Relaxed structures from a DFT study of the reaction AlCl3(g) + NH2* → NH(AlCl2)* + HCl(g) (exchange with a surface group; the two bonds swap partners) at a surface Ga atom on otherwise H-covered GaN(0001)

They can include metastable forms and reference structures, such as a clean host or a free molecule. Learned potentials proposed many of the starting structures, and made any amorphous part.

A slab (AlB3Cl3F9Ga48H19N49), relaxed in r2SCAN+rVV10 with the first 45 atoms held:
132
Lattice="11.0051 0 0 -5.5026 9.5307 0 0 0 27.5" pbc="T T F"
F 3.091 1.156 6
F 8.459 2.099 6
F -0.544 3.099 6
F -2.412 4.332 6
F 2.956 5.276 6
F 4.958 6.276 6
F 3.091 7.509 6
F -2.546 8.453 6
F -0.544 9.453 6
B 3.668 0 6.457
B -1.834 3.177 6.457
B 3.668 6.354 6.457
H 9.171 0 6.987
H 0.917 1.588 6.987
H 6.42 1.588 6.987
H 3.668 3.177 6.987
H 0.917 4.765 6.987
H 6.42 4.765 6.987
H -1.834 6.354 6.987
H -4.585 7.942 6.987
H 0.917 7.942 6.987
N 3.668 0 7.997
N 9.171 0 7.997
N 0.917 1.588 7.997
N 6.42 1.588 7.997
N -1.834 3.177 7.997
N 3.668 3.177 7.997
N 0.917 4.765 7.997
N 6.42 4.765 7.997
N -1.834 6.354 7.997
N 3.668 6.354 7.997
N -4.585 7.942 7.997
N 0.917 7.942 7.997
Ga 1.834 0 8.635
Ga 7.337 0 8.635
Ga -0.917 1.588 8.635
Ga 4.586 1.588 8.635
Ga 1.834 3.177 8.635
Ga 7.337 3.177 8.635
Ga -0.917 4.765 8.635
Ga 4.585 4.765 8.635
Ga -3.668 6.354 8.635
Ga 1.834 6.354 8.635
Ga -0.917 7.942 8.635
Ga 4.585 7.942 8.635
N 1.831 -0.001 10.577
N 7.334 0 10.566
N -0.914 1.585 10.579
N 4.587 1.592 10.578
N 1.835 3.175 10.568
N 7.332 3.176 10.581
N -0.916 4.771 10.58
N 4.587 4.76 10.582
N -3.667 6.355 10.566
N 1.829 6.355 10.581
N -0.915 7.939 10.576
N 4.589 7.946 10.58
Ga 9.168 0.001 11.221
Ga 0.92 1.585 11.228
Ga 6.417 1.586 11.229
Ga -1.833 3.177 11.221
Ga 3.669 3.173 11.229
Ga 0.917 4.763 11.221
Ga 6.422 4.768 11.223
Ga -1.834 6.358 11.231
Ga 3.668 6.355 11.22
Ga -4.582 7.944 11.228
Ga 0.912 7.945 11.229
Ga -1.834 9.529 11.225
N 9.161 0.001 13.156
N 0.924 1.586 13.164
N 6.417 1.581 13.166
N -1.833 3.178 13.185
N 3.665 3.169 13.171
N 0.919 4.758 13.158
N 6.425 4.774 13.16
N -1.838 6.361 13.167
N 3.669 6.356 13.186
N -4.576 7.941 13.163
N 0.911 7.95 13.164
N -1.834 9.529 13.176
Ga -0.903 1.562 13.797
Ga 4.591 1.584 13.823
Ga 1.829 3.172 13.837
Ga 7.309 3.175 13.795
Ga 4.601 4.744 13.787
Ga -0.906 4.793 13.799
Ga 1.801 6.358 13.791
Ga -0.914 7.938 13.839
Ga 4.605 7.973 13.794
Ga -3.672 9.528 13.833
Ga -3.665 6.359 13.852
Ga 1.832 9.529 13.852
N 1.808 6.351 15.748
N 4.595 7.968 15.75
N 7.334 0 15.763
N 4.595 1.595 15.775
N 10.095 1.565 15.754
N 1.831 3.172 15.76
N 7.317 3.184 15.754
N -0.899 4.783 15.761
N 4.596 4.751 15.764
N -3.667 6.355 15.766
N -0.91 7.932 15.778
N -3.683 9.527 15.769
Ga -1.831 3.175 16.035
Ga 3.663 6.369 16.016
Ga -1.84 9.524 16.289
Ga 3.65 3.161 16.386
Ga 0.918 1.585 16.506
Ga 6.44 1.57 16.509
Ga 0.926 4.752 16.496
Ga 6.447 4.792 16.5
Ga -1.849 6.36 16.52
Ga -4.577 7.93 16.519
Ga 0.922 7.961 16.52
Ga 3.639 9.529 16.519
H 9.185 0.002 18.064
H 0.908 1.629 18.051
H 6.432 1.647 18.053
H 6.369 4.733 18.054
H 0.971 4.763 18.052
H -1.831 6.3 18.066
H 0.975 7.898 18.064
H 6.363 7.913 18.063
N 3.661 3.304 18.369
H 2.844 3.879 18.594
H 4.48 3.878 18.587
Cl -1.822 9.476 18.641
Al 3.664 1.93 19.707
Cl 1.878 2.061 20.795
Cl 5.448 2.078 20.797

A slab (AlB3Cl2F9Ga48H18N49), relaxed in r2SCAN+rVV10 with the first 45 atoms held:
130
Lattice="11.0051 0 0 -5.5026 9.5307 0 0 0 27.5" pbc="T T F"
F 3.091 1.156 6
F 8.459 2.099 6
F -0.544 3.099 6
F -2.412 4.332 6
F 2.956 5.276 6
F 4.958 6.276 6
F 3.091 7.509 6
F -2.546 8.453 6
F -0.544 9.453 6
B 3.668 0 6.457
B -1.834 3.177 6.457
B 3.668 6.354 6.457
H 9.171 0 6.987
H 0.917 1.588 6.987
H 6.42 1.588 6.987
H 3.668 3.177 6.987
H 0.917 4.765 6.987
H 6.42 4.765 6.987
H -1.834 6.354 6.987
H -4.585 7.942 6.987
H 0.917 7.942 6.987
N 3.668 0 7.997
N 9.171 0 7.997
N 0.917 1.588 7.997
N 6.42 1.588 7.997
N -1.834 3.177 7.997
N 3.668 3.177 7.997
N 0.917 4.765 7.997
N 6.42 4.765 7.997
N -1.834 6.354 7.997
N 3.668 6.354 7.997
N -4.585 7.942 7.997
N 0.917 7.942 7.997
Ga 1.834 0 8.635
Ga 7.337 0 8.635
Ga -0.917 1.588 8.635
Ga 4.586 1.588 8.635
Ga 1.834 3.177 8.635
Ga 7.337 3.177 8.635
Ga -0.917 4.765 8.635
Ga 4.585 4.765 8.635
Ga -3.668 6.354 8.635
Ga 1.834 6.354 8.635
Ga -0.917 7.942 8.635
Ga 4.585 7.942 8.635
N 1.829 0 10.576
N 7.335 0.001 10.567
N -0.913 1.585 10.581
N 4.587 1.592 10.579
N 1.835 3.175 10.566
N 7.332 3.175 10.582
N -0.916 4.769 10.58
N 4.588 4.761 10.58
N -3.668 6.356 10.566
N 1.829 6.354 10.579
N -0.914 7.938 10.576
N 4.589 7.947 10.579
Ga 9.169 0 11.223
Ga 0.921 1.585 11.231
Ga 6.416 1.587 11.229
Ga -1.833 3.177 11.223
Ga 3.667 3.176 11.228
Ga 0.918 4.763 11.222
Ga 6.422 4.769 11.222
Ga -1.834 6.357 11.229
Ga 3.669 6.356 11.22
Ga -4.583 7.945 11.231
Ga 0.914 7.943 11.227
Ga -1.837 9.527 11.221
N 9.163 0.001 13.16
N 0.926 1.587 13.167
N 6.415 1.582 13.172
N -1.835 3.177 13.191
N 3.662 3.175 13.166
N 0.92 4.758 13.157
N 6.428 4.773 13.16
N -1.838 6.359 13.163
N 3.67 6.357 13.183
N -4.578 7.944 13.166
N 0.915 7.948 13.163
N -1.838 9.523 13.171
Ga 1.829 -0.001 13.84
Ga -0.898 1.562 13.801
Ga 4.573 1.586 13.805
Ga 7.31 3.18 13.792
Ga 4.603 4.746 13.794
Ga -0.903 4.795 13.8
Ga 1.806 6.353 13.793
Ga -0.913 7.934 13.831
Ga 4.604 7.969 13.802
Ga 1.835 9.523 13.84
Ga 1.83 3.175 13.85
Ga -3.665 6.361 13.852
N 1.814 6.347 15.748
N 1.823 0.001 15.78
N 4.574 1.59 15.751
N 10.099 1.565 15.757
N 1.829 3.178 15.766
N 7.314 3.179 15.777
N -0.902 4.782 15.758
N 4.611 4.762 15.752
N -3.665 6.359 15.76
N -0.902 7.921 15.766
N 4.591 7.974 15.762
N 1.832 9.527 15.769
Ga -1.821 3.175 16.037
Ga 3.67 6.362 16.031
Ga -1.838 9.508 16.286
Ga 6.406 1.569 16.356
Ga 9.154 0.006 16.523
Ga 0.934 1.599 16.53
Ga 3.646 3.187 16.459
Ga 0.929 4.746 16.513
Ga 6.434 4.808 16.531
Ga -1.852 6.355 16.515
Ga -4.572 7.931 16.52
Ga 0.921 7.939 16.515
H 6.285 1.577 18.022
H 9.146 0.033 18.07
H 0.852 1.599 18.073
H 0.936 4.785 18.062
H 6.497 4.77 18.075
H -1.824 6.306 18.06
H 1.006 7.907 18.058
H 6.383 7.921 18.067
N 3.886 3.105 18.288
Cl -1.657 9.41 18.634
H 3.417 3.802 18.849
Al 4.86 1.85 19.041
Cl 5.65 1.831 20.969
